Relaxed crystal structures

SrAgPoF (P4/nmm), relaxed in r2SCAN+rVV10:
{"group": "P4/nmm", "origin": 2, "cell": {"a": 4.369, "c": 9.825}, "sites": [["Sr", "2c", 0.25, 0.25, 0.3706], ["Ag", "2a", 0.75, 0.25, 0], ["Po", "2c", 0.25, 0.25, 0.7965], ["F", "2b", 0.75, 0.25, 0.5]]}

AgF (P63/mmc), relaxed in r2SCAN+rVV10:
{"group": "P6_3/mmc", "cell": {"a": 3.093, "c": 6.641}, "sites": [["F", "2a", 0, 0, 0], ["Ag", "2c", "1/3", "2/3", 0.25]]}

AgAlSi2As4 (I-4), relaxed in r2SCAN+rVV10:
{"group": "I-4", "cell": {"a": 5.675, "c": 10.961}, "sites": [["Ag", "2a", 0, 0, 0], ["Si", "2b", 0, 0, 0.5], ["Al", "2c", 0, 0.5, 0.25], ["Si", "2d", 0, 0.5, 0.75], ["As", "8g", 0.2707, 0.2549, 0.1259]]}

AgGaSi2As4 (I-4), relaxed in r2SCAN+rVV10:
{"group": "I-4", "cell": {"a": 5.667, "c": 10.999}, "sites": [["Ag", "2a", 0, 0, 0], ["Si", "2b", 0, 0, 0.5], ["Ga", "2c", 0, 0.5, 0.25], ["Si", "2d", 0, 0.5, 0.75], ["As", "8g", 0.2696, 0.2539, 0.1253]]}

AgBe2InTe4 (I-42m), relaxed in r2SCAN+rVV10:
{"group": "I-42m", "cell": {"a": 5.971, "c": 12.362}, "sites": [["Ag", "2a", 0, 0, 0], ["In", "2b", 0, 0, 0.5], ["Be", "4d", 0, 0.5, 0.25], ["Te", "8i", 0.2462, 0.2462, 0.1437]]}
